Relaxed structures: F-43m GaAs(110) on Cmc21 ZrGeTe4(010)

2 cells of GaAs(110) on 1 of ZrGeTe4(010), with [1-10] along [100]; the film is strained by +0.0% and −1.8% in the plane and +0.8% along its normal. The learned potential PET-MAD placed the film on the substrate, for up to three pairs of terminations. DFT then relaxed up to 6 Å on each side of the interface, with the rest of the substrate held and the rest of the film rigid, and the same atoms of each slab alone.

The strained slab of F-43m GaAs(110) alone (24 As and 24 Ga atoms), relaxed in r2SCAN+rVV10:
48
Lattice="3.9951 0 0 0 11.0912 0 0 0 35.84" pbc="T T F"
As 0.006 2.819 6.591
As 0.006 8.364 6.591
Ga 2.004 1.641 7.274
Ga 2.004 7.186 7.274
Ga 0.008 3.985 8.769
Ga 0.008 9.53 8.769
As 2.006 5.391 8.88
As 2.006 10.936 8.88
As 0.008 2.647 10.848
As 0.008 8.193 10.849
Ga 2.005 1.246 10.894
Ga 2.006 6.792 10.894
Ga 0.007 4.005 12.886
As 2.005 5.397 12.886
Ga 0.007 9.55 12.886
As 2.005 10.943 12.886
Ga 2.005 1.232 14.899
As 0.008 2.625 14.899
Ga 2.005 6.778 14.899
As 0.008 8.17 14.899
Ga 0.007 4.005 16.913
As 2.005 5.397 16.913
Ga 0.007 9.55 16.913
As 2.005 10.943 16.913
Ga 2.005 1.232 18.927
As 0.008 2.625 18.927
Ga 2.005 6.778 18.927
As 0.008 8.17 18.927
Ga 0.007 4.005 20.941
As 2.005 5.397 20.941
Ga 0.007 9.55 20.941
As 2.005 10.943 20.941
Ga 2.005 1.232 22.954
As 0.008 2.625 22.954
Ga 2.005 6.778 22.954
As 0.008 8.17 22.954
Ga 0.009 4.022 24.948
Ga 0.009 9.568 24.948
As 2.006 5.424 24.985
As 2.006 10.969 24.985
As 0.011 2.62 26.957
As 0.011 8.165 26.957
Ga 2.009 1.219 27.068
Ga 2.009 6.765 27.068
Ga 0.003 4.413 28.571
Ga 0.003 9.959 28.571
As 2.001 0.049 29.245
As 2.001 5.595 29.245
